Relaxed surfaces of Ta3Al2C (P4132)

Miller indices refer to the conventional cell with roughly a = 7.1 Å. A slab's termination, or an adsorbate's site, needn't be the most stable one. Unless it was free, the lattice is the bulk crystal's, which may come from another functional.

A (111) slab (24 Al, 12 C and 36 Ta atoms), relaxed in r2SCAN with the first 36 atoms held:
72
Lattice="9.9825 0 0 4.9913 8.6451 0 0 0 26.6814" pbc="T T F"
Al 0 0 6.26
Ta 7.204 0.782 6.725
Ta 2.066 2.016 6.725
Ta 5.704 5.848 6.725
Al 4.991 2.882 6.852
C 9.983 5.763 6.869
Al 4.282 0.386 7.288
Al 7.508 3.515 7.288
Al 3.184 4.744 7.288
Ta 10.476 4.107 7.948
Ta 8.301 6.164 7.948
Ta 11.17 7.019 7.948
Ta 1.703 0.001 8.593
C 7.484 0.009 8.6
Ta 9.13 1.474 8.593
C 1.257 2.159 8.6
C 6.232 6.477 8.6
Ta 4.141 7.17 8.593
Ta 6.222 1.702 9.257
Ta 3.354 2.406 9.257
Ta 5.398 4.538 9.257
Al 8.19 3.917 9.831
Al 12.478 5.135 9.831
Al 9.279 8.239 9.831
Al 9.983 5.763 10.275
C 4.991 2.882 10.627
Ta 10.78 2.882 10.627
Ta 7.088 6.513 10.627
Ta 12.079 7.895 10.627
Al 0 0 10.979
Al 2.496 0.629 11.424
Al 8.19 1.847 11.424
Al 4.288 6.169 11.424
Ta 5.39 1.211 12.013
Ta 3.345 3.372 12.013
Ta 6.239 4.063 12.013
C 11.221 3.595 12.668
Ta 9.13 4.293 12.659
C 7.485 5.775 12.668
Ta 11.682 5.76 12.659
Ta 9.135 7.236 12.659
C 11.241 7.921 12.668
Ta 10.361 1.655 13.365
Ta 6.235 7.49 13.365
Ta 13.352 8.145 13.365
Al 3.182 1.039 13.912
Al 7.491 2.236 13.912
Al 4.3 5.369 13.912
Al 4.991 2.882 14.318
Ta 5.789 0.029 14.682
Ta 2.123 3.617 14.682
Ta 7.063 4.998 14.682
C 0 0 14.852
Al 9.983 5.763 15.046
Al 9.274 3.308 15.459
Al 12.464 6.378 15.459
Al 8.21 7.605 15.459
Ta 8.254 0.389 16.225
Ta 1.201 1.302 16.225
Ta 5.518 6.954 16.225
Ta 4.093 1.478 16.591
Ta 6.656 2.806 16.591
Ta 4.225 4.361 16.591
C 6.158 0.78 16.901
C 2.588 2.922 16.901
C 6.228 4.943 16.901
Ta 11.23 4.458 17.245
Ta 8.228 5.336 17.245
Ta 10.489 7.497 17.245
Al 9.169 2.681 17.893
Al 13.059 6.6 17.893
Al 7.72 8.009 17.893

A (111) slab with F added as an adsorbate (24 Al, 12 C, 1 F and 36 Ta atoms), relaxed in r2SCAN with the first 36 atoms held:
73
Lattice="9.9825 0 0 4.9913 8.6451 0 0 0 26.6814" pbc="T T F"
Al 9.173 2.676 6.299
Al 13.061 6.606 6.299
Al 7.713 8.008 6.299
Ta 11.232 4.458 6.939
Ta 8.227 5.334 6.939
Ta 10.488 7.498 6.939
C 6.162 0.779 7.283
C 2.584 2.919 7.283
C 6.227 4.947 7.283
Ta 4.091 1.475 7.589
Ta 6.659 2.805 7.589
Ta 4.223 4.365 7.589
Ta 8.262 0.392 7.981
Ta 1.2 1.294 7.981
Ta 5.512 6.959 7.981
Al 9.278 3.304 8.731
Al 12.465 6.383 8.731
Al 8.205 7.604 8.731
Al 9.983 5.763 9.134
C 0 0 9.377
Ta 5.79 0.032 9.5
Ta 2.123 3.615 9.5
Ta 7.06 4.999 9.5
Al 4.991 2.882 9.831
Al 3.199 1.035 10.275
Al 7.487 2.253 10.275
Al 4.288 5.357 10.275
Ta 10.381 1.671 10.865
Ta 6.239 7.464 10.865
Ta 13.327 8.155 10.865
C 11.23 3.602 11.517
Ta 9.134 4.293 11.517
C 7.487 5.763 11.517
Ta 11.68 5.763 11.517
Ta 9.134 7.234 11.517
C 11.23 7.925 11.517
Ta 5.396 1.213 12.166
Ta 3.34 3.364 12.168
Ta 6.234 4.075 12.169
Al 2.503 0.626 12.768
Al 8.192 1.856 12.757
Al 4.279 6.171 12.762
Al 0.004 0.002 13.21
C 4.985 2.88 13.544
Ta 10.793 2.865 13.567
Ta 7.075 6.515 13.56
Ta 12.084 7.913 13.559
Al 9.991 5.764 13.909
Al 8.194 3.91 14.376
Al 12.496 5.146 14.401
Al 9.265 8.246 14.396
Ta 6.226 1.708 14.922
Ta 3.352 2.404 14.947
Ta 5.392 4.534 14.912
C 7.485 0.021 15.581
Ta 9.118 1.489 15.577
C 1.247 2.145 15.621
C 6.23 6.456 15.585
Ta 4.153 7.193 15.621
Ta 6.689 8.638 15.623
Ta 10.492 4.117 16.248
Ta 8.297 6.158 16.234
Ta 11.183 7.029 16.247
Al 4.287 0.387 16.931
Al 7.502 3.524 16.906
Al 3.208 4.775 16.934
Al 5.008 2.922 17.319
C 9.984 5.775 17.32
Ta 7.199 0.786 17.461
Ta 2.122 2.077 17.48
Ta 5.78 5.864 17.518
Al 9.956 0.048 17.979
F 5.439 7.207 19.071

A (111) slab with F added as an adsorbate (24 Al, 12 C, 1 F and 36 Ta atoms), relaxed in r2SCAN with the first 36 atoms held:
73
Lattice="9.9825 0 0 4.9913 8.6451 0 0 0 26.6814" pbc="T T F"
Al 9.173 2.676 6.299
Al 13.061 6.606 6.299
Al 7.713 8.008 6.299
Ta 11.232 4.458 6.939
Ta 8.227 5.334 6.939
Ta 10.488 7.498 6.939
C 6.162 0.779 7.283
C 2.584 2.919 7.283
C 6.227 4.947 7.283
Ta 4.091 1.475 7.589
Ta 6.659 2.805 7.589
Ta 4.223 4.365 7.589
Ta 8.262 0.392 7.981
Ta 1.2 1.294 7.981
Ta 5.512 6.959 7.981
Al 9.278 3.304 8.731
Al 12.465 6.383 8.731
Al 8.205 7.604 8.731
Al 9.983 5.763 9.134
C 0 0 9.377
Ta 5.79 0.032 9.5
Ta 2.123 3.615 9.5
Ta 7.06 4.999 9.5
Al 4.991 2.882 9.831
Al 3.199 1.035 10.275
Al 7.487 2.253 10.275
Al 4.288 5.357 10.275
Ta 10.381 1.671 10.865
Ta 6.239 7.464 10.865
Ta 13.327 8.155 10.865
C 11.23 3.602 11.517
Ta 9.134 4.293 11.517
C 7.487 5.763 11.517
Ta 11.68 5.763 11.517
Ta 9.134 7.234 11.517
C 11.23 7.925 11.517
Ta 5.398 1.212 12.17
Ta 3.34 3.364 12.168
Ta 6.233 4.075 12.171
Al 2.504 0.623 12.763
Al 8.193 1.853 12.759
Al 4.278 6.167 12.763
Al 4.992 8.64 13.21
C 4.991 2.889 13.546
Ta 10.793 2.868 13.563
Ta 7.077 6.517 13.558
Ta 12.092 7.905 13.563
Al 9.987 5.762 13.911
Al 8.191 3.911 14.378
Al 12.495 5.142 14.404
Al 9.264 8.241 14.391
Ta 6.225 1.701 14.922
Ta 3.361 2.392 14.928
Ta 5.396 4.543 14.926
C 7.481 0.012 15.587
Ta 9.127 1.474 15.574
C 1.267 2.148 15.594
C 6.211 6.459 15.595
Ta 14.12 7.172 15.628
Ta 6.68 8.618 15.627
Ta 10.485 4.105 16.241
Ta 11.166 7.022 16.245
Ta 8.271 6.141 16.251
Al 4.274 0.373 16.918
Al 7.502 3.502 16.89
Al 3.213 4.762 16.933
Al 5 2.875 17.311
C 9.977 5.76 17.307
Ta 7.192 0.796 17.461
Ta 2.092 2.039 17.468
Ta 5.792 5.826 17.634
Al 9.934 0.086 17.899
F 5.984 5.824 19.519

A (111) slab with F added as an adsorbate (24 Al, 12 C, 1 F and 36 Ta atoms), relaxed in r2SCAN with the first 36 atoms held:
73
Lattice="9.9825 0 0 4.9913 8.6451 0 0 0 26.6814" pbc="T T F"
Al 0 0 6.26
Ta 7.204 0.782 6.725
Ta 2.066 2.016 6.725
Ta 5.704 5.848 6.725
Al 4.991 2.882 6.852
C 9.983 5.763 6.869
Al 4.282 0.386 7.288
Al 7.508 3.515 7.288
Al 3.184 4.744 7.288
Ta 10.476 4.107 7.948
Ta 8.301 6.164 7.948
Ta 11.17 7.019 7.948
Ta 1.703 0.001 8.593
C 7.484 0.009 8.6
Ta 9.13 1.474 8.593
C 1.257 2.159 8.6
C 6.232 6.477 8.6
Ta 4.141 7.17 8.593
Ta 6.222 1.702 9.257
Ta 3.354 2.406 9.257
Ta 5.398 4.538 9.257
Al 8.19 3.917 9.831
Al 12.478 5.135 9.831
Al 9.279 8.239 9.831
Al 9.983 5.763 10.275
C 4.991 2.882 10.627
Ta 10.78 2.882 10.627
Ta 7.088 6.513 10.627
Ta 12.079 7.895 10.627
Al 0 0 10.979
Al 2.496 0.629 11.424
Al 8.19 1.847 11.424
Al 4.288 6.169 11.424
Ta 5.39 1.211 12.013
Ta 3.345 3.372 12.013
Ta 6.239 4.063 12.013
C 11.224 3.594 12.666
Ta 9.134 4.29 12.663
C 7.483 5.773 12.666
Ta 11.683 5.765 12.663
Ta 9.131 7.235 12.663
C 11.241 7.923 12.666
Ta 10.36 1.658 13.36
Ta 6.238 7.489 13.359
Ta 13.35 8.143 13.359
Al 3.185 1.043 13.917
Al 7.487 2.236 13.917
Al 4.303 5.366 13.917
Al 4.991 2.882 14.326
Ta 5.789 0.022 14.681
Ta 2.117 3.621 14.681
Ta 7.069 5.002 14.681
C 0.001 0 14.843
Al 9.983 5.763 15.038
Al 9.272 3.316 15.463
Al 12.458 6.372 15.463
Al 8.219 7.603 15.463
Ta 8.25 0.391 16.202
Ta 1.205 1.305 16.202
Ta 5.519 6.949 16.202
Ta 4.095 1.472 16.611
Ta 6.66 2.809 16.611
Ta 4.22 4.363 16.611
C 6.155 0.781 16.886
C 2.591 2.924 16.886
C 6.229 4.939 16.886
Ta 11.223 4.445 17.247
Ta 8.221 5.349 17.247
Ta 10.505 7.496 17.247
Al 9.165 2.561 17.862
Al 13.166 6.657 17.862
Al 7.618 8.073 17.862
F 9.983 5.764 18.558
